Relaxed crystal structures

Li2CoSiO4 (Pmn21), relaxed in r2SCAN+U:
{"group": "Pmn2_1", "cell": {"a": 6.138, "b": 5.37, "c": 4.922}, "sites": [["Li", "4b", 0.2483, 0.3332, 0.99], ["Co", "2a", 0.5, 0.8388, 0.9909], ["Si", "2a", 0, 0.8259, -0.0027], ["O", "4b", 0.2179, 0.6812, 0.8872], ["O", "2a", 0, 0.1173, 0.8956], ["O", "2a", 0.5, 0.1766, 0.8297]]}

Li2CoO3 (C2/m), relaxed in r2SCAN+U:
{"group": "C2/m", "cell": {"a": 4.884, "b": 8.36, "c": 4.971, "beta": 109.85}, "sites": [["Li", "2b", 0, 0.5, 0], ["Li", "2c", 0, 0, 0.5], ["Li", "4h", 0, 0.6603, 0.5], ["Co", "4g", 0, 0.1706, 0], ["O", "4i", 0.2175, 0, 0.224], ["O", "8j", 0.2504, 0.319, 0.2234]]}

Li3CoO4 (Pmn21), relaxed in r2SCAN+U:
{"group": "Pmn2_1", "cell": {"a": 6.243, "b": 5.342, "c": 4.908}, "sites": [["Li", "4b", 0.2471, 0.3274, 0.988], ["Li", "2a", 0.5, 0.8417, 0.9866], ["Co", "2a", 0, 0.8261, -0.0051], ["O", "4b", 0.2225, 0.6782, 0.8853], ["O", "2a", 0, 0.1259, 0.8884], ["O", "2a", 0.5, 0.1794, 0.8383]]}

Li3Co2SbO6 (C2/m), relaxed in r2SCAN+U:
{"group": "C2/m", "cell": {"a": 5.253, "b": 9.068, "c": 5.154, "beta": 110.18}, "sites": [["Sb", "2b", 0, 0.5, 0], ["Li", "2c", 0, 0, 0.5], ["Li", "4h", 0, 0.6708, 0.5], ["Co", "4g", 0, 0.1665, 0], ["O", "4i", 0.2621, 0, 0.2284], ["O", "8j", 0.2356, 0.3423, 0.2346]]}

Li4CoO3(O2) (C2/m), relaxed in r2SCAN+U:
{"group": "C2/m", "cell": {"a": 5.062, "b": 8.693, "c": 21.486, "beta": 89.66}, "sites": [["Li", "2a", 0, 0, 0], ["Co", "4g", 0, 0.329, 0], ["O", "4i", 0.3621, 0, 0.0476], ["O", "8j", 0.3241, 0.316, 0.0476], ["Li", "4i", 0.6696, 0, 0.1072], ["Li", "8j", 0.6702, 0.3392, 0.1071], ["O", "4i", 0.978, 0, 0.1666], ["O", "8j", 0.0162, 0.316, 0.1667], ["Li", "4i", 0.34, 0, 0.2145], ["Co", "8j", 0.3396, 0.3292, 0.2142], ["O", "4i", 0.7015, 0, 0.2611], ["O", "8j", 0.6639, 0.3158, 0.2622], ["Li", "4i", 0.0027, 0, 0.322], ["Li", "8j", 0.0032, 0.3347, 0.3222], ["O", "4i", 0.3359, 0, 0.3743], ["O", "8j", 0.3359, 0.3334, 0.3758], ["Li", "4i", 0.668, 0, 0.4108], ["Li", "8j", 0.6674, 0.333, 0.4106], ["O", "4i", 0.3347, 0, 0.4454], ["O", "8j", 0.3348, 0.3334, 0.4469], ["Li", "2c", 0, 0, 0.5], ["Li", "4h", 0, 0.3329, 0.5]]}

Li4CoO3(O2) (P63/mmc), relaxed in r2SCAN+U:
{"group": "P6_3/mmc", "cell": {"a": 2.949, "c": 41.161}, "sites": [["Li", "2a", 0, 0, 0], ["O", "4f", "1/3", "2/3", 0.0315], ["Co", "4f", "2/3", "1/3", 0.0552], ["O", "4e", 0, 0, 0.0789], ["Li", "4f", "1/3", "2/3", 0.1109], ["O", "4f", "2/3", "1/3", 0.1385], ["Li", "4e", 0, 0, 0.157], ["O", "4f", "2/3", "1/3", 0.1756], ["Li", "4f", "1/3", "2/3", 0.2035], ["O", "4e", 0, 0, 0.2314], ["Li", "2d", "2/3", "1/3", 0.25]]}
